Relaxed point defects in OLi2 (Fm-3m)

Each is one defect in a periodic cell, named by the atoms that it adds and removes. Nearby atoms may have rearranged, and its site needn't be the most stable one. Unless it was free, the lattice is the bulk crystal's, which may come from another functional.

One O vacancy (Li72O35), relaxed in r2SCAN+rVV10:
107
Lattice="0 -4.5624 9.1247 9.1247 0 4.5624 -13.6871 13.6871 -13.6871" pbc="T T T"
Li -12.499 12.499 -12.499
Li -10.266 10.266 -10.266
Li -10.269 12.546 -10.262
Li -8 12.547 -10.263
O -9.125 9.125 -9.125
O -11.408 11.406 -9.125
O -6.861 11.388 -9.125
Li -7.985 7.985 -7.985
Li -10.262 10.265 -7.988
Li -7.988 10.261 -7.985
Li -5.752 12.499 -7.936
O -11.388 9.125 -6.861
O -6.842 9.122 -6.846
O -4.563 11.389 -6.828
Li -5.703 5.703 -5.703
Li -10.249 7.989 -5.703
Li -7.977 7.986 -5.705
Li -5.701 7.982 -5.71
Li -10.249 10.265 -5.702
Li -7.978 10.266 -5.705
Li -5.701 10.261 -5.707
Li -3.421 10.262 -5.707
O -4.562 4.562 -4.562
O -6.841 6.845 -4.566
O -2.281 6.844 -4.562
O -9.115 9.126 -4.567
O -4.561 9.12 -4.572
Li -3.421 3.421 -3.421
Li -7.982 5.709 -3.421
Li -5.702 5.699 -3.426
Li -3.422 5.699 -3.425
Li -1.142 5.705 -3.415
Li -10.25 7.989 -3.424
Li -7.98 7.986 -3.426
Li -5.698 7.984 -3.438
Li -3.422 7.985 -3.438
Li -1.137 7.985 -3.425
Li -5.699 10.263 -3.437
Li -3.423 10.263 -3.437
O -6.844 4.562 -2.281
O -2.281 4.562 -2.28
O -9.125 6.845 -2.281
O -4.562 6.826 -2.299
O 0.003 6.846 -2.28
O -6.859 9.124 -2.298
Li -1.188 1.188 -1.188
Li -5.751 7.935 -1.189
Li -3.374 7.936 -1.189
Li -3.425 3.418 -1.141
Li -1.138 3.437 -1.136
Li 1.14 3.438 -1.136
Li -7.988 5.7 -1.14
Li -5.702 5.687 -1.14
Li -3.424 5.687 -1.14
Li -1.136 5.707 -1.139
Li 1.143 5.71 -1.139
O -2.298 2.296 0.001
O 2.299 2.299 0
O -4.567 4.553 -0.001
O 0.004 4.572 0.001
O -2.264 6.828 -0.001
Li -5.705 3.415 1.139
Li -3.426 3.418 1.139
Li -1.138 3.437 1.14
Li 1.14 3.438 1.14
Li 3.426 3.425 1.14
Li -5.703 5.687 1.136
Li -3.424 5.688 1.136
Li -1.137 5.707 1.141
Li -1.189 1.188 1.189
Li 1.188 1.189 1.189
O -2.299 0 2.299
O 2.296 0.001 2.298
O -4.566 2.278 2.28
O 0 2.299 2.299
O 4.562 2.28 2.281
O -2.281 4.562 2.28
Li -1.14 -1.138 3.437
Li 1.136 -1.138 3.437
Li -3.426 1.139 3.425
Li -1.14 1.14 3.438
Li 1.136 1.14 3.438
Li 3.418 1.139 3.426
Li 5.688 1.136 3.424
Li -3.421 3.419 3.415
Li -1.14 3.426 3.425
Li 1.139 3.425 3.426
Li 3.419 3.415 3.421
O -0.001 0.004 4.572
O 4.553 -0.001 4.567
O 2.278 2.28 4.566
Li -1.141 -1.137 5.707
Li 1.139 -1.136 5.707
Li 3.415 -1.142 5.705
Li 5.687 -1.14 5.702
Li 1.139 1.143 5.71
Li 3.415 1.139 5.705
Li 5.687 1.136 5.703
O 0.001 -2.264 6.828
O 4.562 -2.281 6.844
O 2.28 0.003 6.846
Li 1.189 -3.374 7.936
Li 3.425 -1.137 7.985
Li 5.7 -1.14 7.988
O 6.845 -2.281 9.125
Li 3.437 -3.423 10.263
Li 5.707 -3.421 10.262
